Relaxed structures from a DFT study of POCl3 adsorbed on α-cristobalite SiO2(101) with 4.9 single silanols per nm²

They can include metastable forms and reference structures, such as a clean host or a free molecule. Learned potentials proposed many of the starting structures, and made any amorphous part.

A slab (Cl3H16O65PSi32), relaxed in r2SCAN+rVV10 with the first 40 atoms held:
117
Lattice="12.8567 0 0 -2.0524 12.6918 0 0 0 29" pbc="T T F"
H 7.08 2.814 5
H 3.353 5.987 5
H -0.375 9.16 5
H 8.755 12.333 5
H 1.73 0.184 5.474
H 10.859 3.357 5.474
H 7.132 6.53 5.474
H 3.405 9.703 5.474
O 5.86 1.102 6.332
O 2.133 4.275 6.332
O 11.262 7.448 6.332
O 7.535 10.621 6.332
Si 6.589 2.542 6.355
Si 2.862 5.715 6.355
Si -0.866 8.888 6.355
Si 8.264 12.061 6.355
Si 2.254 0.294 6.843
O 9.267 0.518 6.773
Si 11.383 3.467 6.843
O 5.539 3.691 6.773
Si 7.656 6.64 6.843
O 1.812 6.864 6.773
Si 3.929 9.813 6.843
O 10.941 10.037 6.773
O 0 2.816 6.898
O 9.129 5.989 6.898
O 5.402 9.162 6.898
O 1.675 12.335 6.898
Si 5.232 0.017 7.345
O 2.383 1.84 7.29
Si 1.505 3.19 7.345
O 11.512 5.013 7.29
Si 10.634 6.363 7.345
O 7.785 8.186 7.29
Si 6.907 9.536 7.345
O 4.058 11.358 7.29
O 7.806 2.577 7.414
O 4.078 5.75 7.414
O 0.351 8.923 7.414
O 9.48 12.096 7.414
Si 9.102 1.718 7.844
Si 5.377 4.893 7.849
Si 1.653 8.066 7.849
O 10.407 2.671 7.867
O 6.681 5.846 7.863
O 2.953 9.023 7.862
Si 10.778 11.238 7.854
O -0.774 12.191 7.864
O 5.245 0.654 8.829
O 1.524 3.799 8.841
O 10.665 6.981 8.837
O 6.956 10.188 8.818
O 8.869 1.119 9.324
O 5.175 4.327 9.346
O 1.482 7.486 9.345
O 10.579 10.674 9.355
O 5.529 8.489 10.203
Si 4.596 0.419 10.285
O 0.081 2.163 10.309
Si 0.887 3.567 10.305
O 9.226 5.331 10.287
Si 10.029 6.736 10.296
Si 6.291 9.915 10.253
O 1.747 11.702 10.269
O 3.6 1.634 10.648
O -0.107 4.794 10.645
O 9.016 7.951 10.632
O 5.249 11.1 10.592
Si 9.39 1.303 10.839
Si 5.701 4.526 10.863
Si 1.983 7.712 10.869
Si 11.079 10.871 10.885
O 10.854 0.656 11.015
O 7.162 3.871 11.043
O 3.457 7.098 11.106
O -0.313 10.231 11.087
O 9.533 2.863 11.233
O 2.095 9.28 11.232
O 5.846 6.089 11.253
Si 5.005 7.462 11.349
O -1.653 12.431 11.285
O 5.776 0.406 11.395
Si 12.37 1.087 11.385
O 2.054 3.577 11.426
Si 8.699 4.241 11.367
O 11.19 6.752 11.421
O 7.444 9.938 11.389
Si 1.221 10.633 11.373
Si 5.033 12.221 11.74
O 8.361 0.527 11.822
Si 3.407 2.764 11.799
O 4.662 3.779 11.844
Si -0.321 5.931 11.783
O 0.943 6.94 11.83
Si 8.771 9.087 11.757
O 10.032 10.092 11.847
O 5.224 8.173 12.804
O 12.516 1.684 12.883
O 8.89 4.865 12.855
O 1.348 11.264 12.863
H 6.127 8.127 13.15
O -0.577 5.27 13.242
O 8.412 8.394 13.189
H 4.948 10.552 13.223
H 2.235 11.438 13.197
O 4.748 11.495 13.17
O 3.313 2.12 13.281
H 11.743 2.084 13.31
H 2.627 1.465 13.435
H 9.48 4.361 13.433
H 8.871 7.577 13.411
H 0.114 4.704 13.596
O 10.194 2.632 14.237
Cl 7.391 1.967 14.611
Cl 7.682 12.51 14.762
P 9.32 1.742 15.01
Cl 9.46 2.037 16.98

A slab (Cl3H16O65PSi32), relaxed in r2SCAN+rVV10 with the first 40 atoms held:
117
Lattice="12.8567 0 0 -2.0524 12.6918 0 0 0 29" pbc="T T F"
H 7.08 2.814 5
H 3.353 5.987 5
H -0.375 9.16 5
H 8.755 12.333 5
H 1.73 0.184 5.474
H 10.859 3.357 5.474
H 7.132 6.53 5.474
H 3.405 9.703 5.474
O 5.86 1.102 6.332
O 2.133 4.275 6.332
O 11.262 7.448 6.332
O 7.535 10.621 6.332
Si 6.589 2.542 6.355
Si 2.862 5.715 6.355
Si -0.866 8.888 6.355
Si 8.264 12.061 6.355
Si 2.254 0.294 6.843
O 9.267 0.518 6.773
Si 11.383 3.467 6.843
O 5.539 3.691 6.773
Si 7.656 6.64 6.843
O 1.812 6.864 6.773
Si 3.929 9.813 6.843
O 10.941 10.037 6.773
O 0 2.816 6.898
O 9.129 5.989 6.898
O 5.402 9.162 6.898
O 1.675 12.335 6.898
Si 5.232 0.017 7.345
O 2.383 1.84 7.29
Si 1.505 3.19 7.345
O 11.512 5.013 7.29
Si 10.634 6.363 7.345
O 7.785 8.186 7.29
Si 6.907 9.536 7.345
O 4.058 11.358 7.29
O 7.806 2.577 7.414
O 4.078 5.75 7.414
O 0.351 8.923 7.414
O 9.48 12.096 7.414
Si 10.783 11.24 7.848
Si 9.105 1.717 7.852
O 10.406 2.674 7.864
Si 5.377 4.894 7.854
O 6.682 5.845 7.865
Si 1.646 8.065 7.851
O 2.954 9.014 7.865
O -0.774 12.197 7.862
O 5.268 0.658 8.823
O 1.545 3.832 8.822
O 10.632 6.995 8.831
O 6.944 10.143 8.84
O 8.909 1.126 9.344
O 1.397 7.503 9.345
O 10.612 10.672 9.347
O 5.18 4.34 9.361
O 0.05 2.169 10.196
O 1.807 11.627 10.215
Si 4.608 0.371 10.261
Si 0.86 3.57 10.253
O 9.195 5.354 10.288
Si 9.988 6.77 10.292
O 5.481 8.476 10.253
Si 6.287 9.883 10.289
O 3.558 1.55 10.603
O -0.149 4.778 10.595
O 5.267 11.099 10.608
O 8.995 7.985 10.657
Si 9.388 1.335 10.877
Si 5.645 4.512 10.902
Si 1.916 7.667 10.869
Si -1.764 10.903 10.876
O 3.387 7.026 10.997
O 10.865 0.731 11.116
O 7.12 3.902 11.134
O -0.297 10.282 11.128
O 9.497 2.904 11.237
O -1.632 12.474 11.241
Si 12.406 1.135 11.345
O 2.056 9.22 11.295
O 5.767 0.403 11.389
O 2.011 3.542 11.391
Si 8.667 4.28 11.385
O 5.738 6.061 11.358
O 11.173 6.766 11.391
Si 4.901 7.446 11.365
O 7.421 9.889 11.44
Si 1.256 10.62 11.369
Si 3.334 2.679 11.741
Si 5.035 12.225 11.747
O 8.349 0.544 11.834
O 4.601 3.682 11.824
Si -0.38 5.888 11.753
O 0.9 6.873 11.847
Si 8.8 9.114 11.816
O 10.026 10.166 11.823
O -0.243 1.848 12.801
O 5.005 8.185 12.808
O 1.489 11.343 12.816
O 8.848 4.892 12.881
H 9.752 5.106 13.149
H 3.285 1.027 13.243
H 0.652 1.791 13.162
O 3.03 1.955 13.17
H -0.468 4.214 13.231
O -0.719 5.143 13.161
H 2.394 11.296 13.156
O 4.69 11.501 13.166
O 8.762 8.496 13.299
H 5.027 10.604 13.283
H 5.513 7.727 13.497
H 8.069 7.886 13.583
O 6.755 6.897 14.508
Cl 6.184 4.046 14.624
P 6.843 5.74 15.403
Cl 8.678 5.386 16.07
Cl 5.753 5.983 17.06

A slab (Cl3H16O65PSi32), relaxed in r2SCAN+rVV10 with the first 40 atoms held:
117
Lattice="12.8567 0 0 -2.0524 12.6918 0 0 0 29" pbc="T T F"
H 7.08 2.814 5
H 3.353 5.987 5
H -0.375 9.16 5
H 8.755 12.333 5
H 1.73 0.184 5.474
H 10.859 3.357 5.474
H 7.132 6.53 5.474
H 3.405 9.703 5.474
O 5.86 1.102 6.332
O 2.133 4.275 6.332
O 11.262 7.448 6.332
O 7.535 10.621 6.332
Si 6.589 2.542 6.355
Si 2.862 5.715 6.355
Si -0.866 8.888 6.355
Si 8.264 12.061 6.355
Si 2.254 0.294 6.843
O 9.267 0.518 6.773
Si 11.383 3.467 6.843
O 5.539 3.691 6.773
Si 7.656 6.64 6.843
O 1.812 6.864 6.773
Si 3.929 9.813 6.843
O 10.941 10.037 6.773
O 0 2.816 6.898
O 9.129 5.989 6.898
O 5.402 9.162 6.898
O 1.675 12.335 6.898
Si 5.232 0.017 7.345
O 2.383 1.84 7.29
Si 1.505 3.19 7.345
O 11.512 5.013 7.29
Si 10.634 6.363 7.345
O 7.785 8.186 7.29
Si 6.907 9.536 7.345
O 4.058 11.358 7.29
O 7.806 2.577 7.414
O 4.078 5.75 7.414
O 0.351 8.923 7.414
O 9.48 12.096 7.414
Si 10.783 11.239 7.848
Si 9.106 1.719 7.855
O 10.408 2.674 7.864
Si 5.377 4.892 7.856
O 6.68 5.847 7.863
Si 1.647 8.064 7.85
O 2.953 9.015 7.865
O -0.775 12.198 7.864
O 5.256 0.676 8.812
O 1.528 3.83 8.825
O 10.664 7.008 8.82
O 6.904 10.148 8.843
O 1.41 7.487 9.338
O 10.612 10.657 9.345
O 8.93 1.154 9.362
O 5.189 4.323 9.357
O 0.063 2.179 10.247
O 9.198 5.345 10.222
O 1.795 11.671 10.226
Si 4.591 0.417 10.252
Si 0.857 3.592 10.266
Si 9.987 6.76 10.256
Si 6.279 9.932 10.317
O 5.487 8.523 10.358
O 3.546 1.602 10.587
O -0.158 4.799 10.601
O 8.97 7.968 10.586
O 5.284 11.156 10.67
Si 9.399 1.374 10.898
Si 5.656 4.526 10.897
Si 1.928 7.675 10.861
Si -1.753 10.876 10.872
O 3.386 7.015 11.018
O 7.134 3.922 11.135
O -0.279 10.281 11.127
O 10.867 0.756 11.166
O 2.08 9.238 11.242
O -1.658 12.445 11.242
O 9.52 2.942 11.269
O 5.763 6.083 11.301
O 5.76 0.474 11.363
Si 12.419 1.127 11.377
O 2.014 3.599 11.397
Si 8.677 4.315 11.368
O 11.142 6.778 11.387
Si 4.892 7.443 11.419
O 7.467 9.947 11.419
Si 1.276 10.63 11.366
Si 3.333 2.725 11.738
Si -0.392 5.922 11.747
O 4.611 3.71 11.83
O 0.879 6.915 11.836
Si 8.797 9.082 11.751
O 10.057 10.094 11.819
Si 5.015 12.309 11.779
O 8.349 0.605 11.859
O 8.894 5.025 12.823
O 1.518 11.314 12.825
O -0.199 1.775 12.857
O 4.869 8.029 12.918
H 2.431 11.287 13.15
H 0.721 1.768 13.16
O 2.978 1.993 13.152
H 9.803 5.014 13.154
O -0.75 5.202 13.165
H 8.625 7.4 13.216
O 8.616 8.364 13.195
O 4.597 11.686 13.214
H 3.366 1.124 13.307
H -0.35 4.344 13.341
H 5.613 8.476 13.339
H 5.16 11.02 13.648
Cl 8.591 11.693 14.306
O 6.269 9.954 14.541
P 7.321 10.58 15.345
Cl 8.43 9.296 16.372
Cl 6.586 11.824 16.723

A slab (Cl3H16O65PSi32), relaxed in r2SCAN+rVV10 with the first 40 atoms held:
117
Lattice="12.8567 0 0 -2.0524 12.6918 0 0 0 29" pbc="T T F"
H 7.08 2.814 5
H 3.353 5.987 5
H -0.375 9.16 5
H 8.755 12.333 5
H 1.73 0.184 5.474
H 10.859 3.357 5.474
H 7.132 6.53 5.474
H 3.405 9.703 5.474
O 5.86 1.102 6.332
O 2.133 4.275 6.332
O 11.262 7.448 6.332
O 7.535 10.621 6.332
Si 6.589 2.542 6.355
Si 2.862 5.715 6.355
Si -0.866 8.888 6.355
Si 8.264 12.061 6.355
Si 2.254 0.294 6.843
O 9.267 0.518 6.773
Si 11.383 3.467 6.843
O 5.539 3.691 6.773
Si 7.656 6.64 6.843
O 1.812 6.864 6.773
Si 3.929 9.813 6.843
O 10.941 10.037 6.773
O 0 2.816 6.898
O 9.129 5.989 6.898
O 5.402 9.162 6.898
O 1.675 12.335 6.898
Si 5.232 0.017 7.345
O 2.383 1.84 7.29
Si 1.505 3.19 7.345
O 11.512 5.013 7.29
Si 10.634 6.363 7.345
O 7.785 8.186 7.29
Si 6.907 9.536 7.345
O 4.058 11.358 7.29
O 7.806 2.577 7.414
O 4.078 5.75 7.414
O 0.351 8.923 7.414
O 9.48 12.096 7.414
Si 9.102 1.718 7.844
Si 5.377 4.893 7.849
Si 1.653 8.066 7.849
O 10.407 2.671 7.867
O 6.681 5.846 7.863
O 2.953 9.023 7.862
Si 10.779 11.238 7.854
O -0.774 12.191 7.864
O 5.246 0.654 8.829
O 1.524 3.8 8.841
O 10.666 6.983 8.836
O 6.956 10.188 8.818
O 8.868 1.12 9.325
O 5.174 4.328 9.346
O 1.481 7.487 9.346
O 10.579 10.673 9.355
O 5.528 8.489 10.202
Si 4.596 0.418 10.285
O 0.082 2.162 10.309
Si 0.888 3.567 10.305
O 9.228 5.329 10.282
Si 10.028 6.736 10.294
Si 6.291 9.915 10.253
O 1.748 11.701 10.268
O 3.601 1.634 10.647
O -0.107 4.794 10.645
O 9.014 7.949 10.631
O 5.25 11.1 10.592
Si 9.39 1.304 10.84
Si 5.701 4.527 10.864
Si 1.982 7.712 10.869
Si 11.078 10.87 10.885
O 10.855 0.657 11.015
O 7.162 3.873 11.043
O 3.456 7.098 11.106
O -0.313 10.23 11.088
O 9.532 2.863 11.234
O 2.094 9.28 11.234
O 5.845 6.09 11.255
Si 5.004 7.463 11.349
O -1.654 12.43 11.284
O 5.776 0.405 11.394
Si 12.37 1.087 11.384
O 2.056 3.577 11.426
Si 8.699 4.243 11.364
O 11.19 6.752 11.419
O 7.444 9.937 11.389
Si 1.221 10.633 11.373
Si 5.034 12.22 11.74
O 8.362 0.526 11.823
Si 3.408 2.764 11.799
O 4.662 3.779 11.844
Si -0.322 5.931 11.782
O 0.942 6.939 11.83
Si 8.77 9.085 11.756
O 10.032 10.09 11.846
O 5.223 8.175 12.803
O 12.518 1.684 12.883
O 8.891 4.871 12.85
O 1.348 11.266 12.862
H 6.126 8.131 13.148
O -0.581 5.27 13.241
O 8.411 8.39 13.188
H 4.946 10.549 13.22
H 2.235 11.439 13.196
O 4.749 11.493 13.169
O 3.313 2.119 13.28
H 11.745 2.081 13.311
H 2.631 1.459 13.433
H 9.492 4.376 13.424
H 8.865 7.569 13.404
H 0.106 4.7 13.594
O 10.197 2.638 14.232
Cl 7.392 1.98 14.61
Cl 7.679 12.521 14.78
P 9.322 1.756 15.012
Cl 9.46 2.068 16.98

A slab (Cl3H16O65PSi32), relaxed in r2SCAN+rVV10 with the first 40 atoms held:
117
Lattice="12.8567 0 0 -2.0524 12.6918 0 0 0 29" pbc="T T F"
H 7.08 2.814 5
H 3.353 5.987 5
H -0.375 9.16 5
H 8.755 12.333 5
H 1.73 0.184 5.474
H 10.859 3.357 5.474
H 7.132 6.53 5.474
H 3.405 9.703 5.474
O 5.86 1.102 6.332
O 2.133 4.275 6.332
O 11.262 7.448 6.332
O 7.535 10.621 6.332
Si 6.589 2.542 6.355
Si 2.862 5.715 6.355
Si -0.866 8.888 6.355
Si 8.264 12.061 6.355
Si 2.254 0.294 6.843
O 9.267 0.518 6.773
Si 11.383 3.467 6.843
O 5.539 3.691 6.773
Si 7.656 6.64 6.843
O 1.812 6.864 6.773
Si 3.929 9.813 6.843
O 10.941 10.037 6.773
O 0 2.816 6.898
O 9.129 5.989 6.898
O 5.402 9.162 6.898
O 1.675 12.335 6.898
Si 5.232 0.017 7.345
O 2.383 1.84 7.29
Si 1.505 3.19 7.345
O 11.512 5.013 7.29
Si 10.634 6.363 7.345
O 7.785 8.186 7.29
Si 6.907 9.536 7.345
O 4.058 11.358 7.29
O 7.806 2.577 7.414
O 4.078 5.75 7.414
O 0.351 8.923 7.414
O 9.48 12.096 7.414
Si 9.105 1.718 7.853
O 10.407 2.675 7.864
Si 5.378 4.892 7.852
O 6.68 5.848 7.864
Si 1.649 8.065 7.852
O 2.953 9.019 7.864
Si 10.78 11.238 7.854
O -0.775 12.194 7.863
O 5.248 0.659 8.823
O 1.531 3.832 8.823
O 10.648 6.999 8.828
O 6.925 10.185 8.821
O 8.915 1.141 9.35
O 5.192 4.309 9.347
O 1.444 7.495 9.35
O 10.592 10.671 9.355
O 0.062 2.175 10.232
O 5.47 8.527 10.232
O 1.743 11.69 10.245
Si 4.575 0.418 10.265
Si 0.85 3.59 10.259
O 9.186 5.358 10.264
Si 9.981 6.77 10.274
Si 6.251 9.945 10.263
O 3.553 1.625 10.597
O -0.169 4.8 10.584
O 8.975 7.986 10.61
O 5.234 11.153 10.601
Si 9.384 1.356 10.886
Si 5.655 4.53 10.884
Si 1.927 7.702 10.882
Si 11.062 10.886 10.892
O 10.857 0.752 11.139
O 3.403 7.095 11.1
O -0.325 10.276 11.144
O 9.503 2.925 11.25
O 7.124 3.923 11.154
O 5.773 6.1 11.241
O 2.042 9.264 11.268
O -1.675 12.453 11.266
O 5.737 0.449 11.39
Si 12.402 1.138 11.375
O 2.003 3.612 11.395
Si 8.672 4.3 11.387
O 11.147 6.783 11.399
Si 4.945 7.48 11.36
O 7.412 9.968 11.389
Si 1.223 10.65 11.385
Si 3.328 2.748 11.745
Si -0.39 5.912 11.743
O 8.331 0.576 11.834
O 4.597 3.747 11.825
O 0.887 6.903 11.834
Si 8.734 9.111 11.754
O 10.006 10.107 11.838
Si 5.003 12.275 11.75
O -0.23 1.839 12.831
O 5.141 8.156 12.825
O 1.452 11.336 12.845
O 8.895 4.953 12.864
H 0.667 1.778 13.187
O 2.985 2.032 13.166
H 9.8 4.922 13.203
O -0.721 5.175 13.157
H 6.021 8.105 13.222
O 8.374 8.411 13.176
H 2.349 11.273 13.201
O 4.639 11.572 13.17
H 3.374 1.168 13.338
H -0.386 4.28 13.282
H 8.822 7.594 13.415
H 5.069 10.744 13.405
Cl 3.068 5.781 14.223
Cl 6.188 5.315 14.56
P 4.583 6.064 15.502
O 4.75 7.432 15.963
Cl 4.226 4.731 16.955

A slab (H16O64Si32), relaxed in r2SCAN+rVV10 with the first 40 atoms held:
112
Lattice="12.8567 0 0 -2.0524 12.6918 0 0 0 25" pbc="T T F"
H 7.08 2.814 5
H 3.353 5.987 5
H -0.375 9.16 5
H 8.755 12.333 5
H 1.73 0.184 5.474
H 10.859 3.357 5.474
H 7.132 6.53 5.474
H 3.405 9.703 5.474
O 5.86 1.102 6.332
O 2.133 4.275 6.332
O 11.262 7.448 6.332
O 7.535 10.621 6.332
Si 6.589 2.542 6.355
Si 2.862 5.715 6.355
Si -0.866 8.888 6.355
Si 8.264 12.061 6.355
Si 2.254 0.294 6.843
O 9.267 0.518 6.773
Si 11.383 3.467 6.843
O 5.539 3.691 6.773
Si 7.656 6.64 6.843
O 1.812 6.864 6.773
Si 3.929 9.813 6.843
O 10.941 10.037 6.773
O 0 2.816 6.898
O 9.129 5.989 6.898
O 5.402 9.162 6.898
O 1.675 12.335 6.898
Si 5.232 0.017 7.345
O 2.383 1.84 7.29
Si 1.505 3.19 7.345
O 11.512 5.013 7.29
Si 10.634 6.363 7.345
O 7.785 8.186 7.29
Si 6.907 9.536 7.345
O 4.058 11.358 7.29
O 7.806 2.577 7.414
O 4.078 5.75 7.414
O 0.351 8.923 7.414
O 9.48 12.096 7.414
Si 5.378 4.893 7.849
Si 1.652 8.066 7.85
Si 9.102 1.719 7.852
O 10.409 2.67 7.865
O 6.681 5.847 7.863
O 2.953 9.021 7.863
Si 10.778 11.238 7.856
O -0.775 12.192 7.864
O 5.236 0.655 8.827
O 1.532 3.808 8.835
O 10.674 6.986 8.833
O 6.944 10.184 8.819
O 5.181 4.324 9.345
O 1.471 7.484 9.348
O 8.872 1.163 9.35
O 10.575 10.671 9.356
O 9.244 5.28 10.23
O 5.498 8.5 10.208
Si 4.591 0.421 10.287
O 0.081 2.149 10.283
Si 0.887 3.554 10.287
Si 10.014 6.705 10.273
Si 6.279 9.919 10.258
O 1.747 11.699 10.276
O 3.587 1.633 10.644
O -0.137 4.766 10.615
O 8.985 7.899 10.618
O 5.257 11.114 10.606
Si 9.386 1.316 10.877
Si 5.685 4.532 10.869
Si 1.97 7.71 10.872
Si 11.061 10.843 10.893
O 10.857 0.679 11.023
O 7.151 3.89 11.073
O 3.438 7.09 11.116
O -0.319 10.228 11.09
O 5.831 6.097 11.246
O 2.075 9.272 11.245
O 9.526 2.873 11.315
O -1.692 12.399 11.319
O 5.776 0.423 11.385
Si 12.38 1.083 11.377
O 2.038 3.576 11.418
Si 8.689 4.254 11.361
O 11.167 6.702 11.412
Si 4.986 7.468 11.354
O 7.443 9.913 11.381
Si 1.214 10.635 11.382
Si -0.325 5.904 11.747
Si 8.752 9.037 11.749
O 8.358 0.528 11.843
Si 3.392 2.761 11.799
O 4.637 3.787 11.838
O 0.923 6.923 11.831
O 10.028 10.024 11.835
Si 5.024 12.234 11.757
O 8.856 4.974 12.82
O 5.2 8.166 12.813
O 12.575 1.687 12.873
O 1.342 11.264 12.87
H 12.392 2.62 13.023
O -0.535 5.147 13.184
H 6.102 8.13 13.163
O 8.393 8.314 13.165
H 2.23 11.441 13.204
O 4.683 11.509 13.17
O 3.283 2.121 13.277
H 9.677 4.8 13.292
H 8.706 7.409 13.28
H 4.97 10.595 13.281
H 2.607 1.454 13.428
H 0.071 5.372 13.892
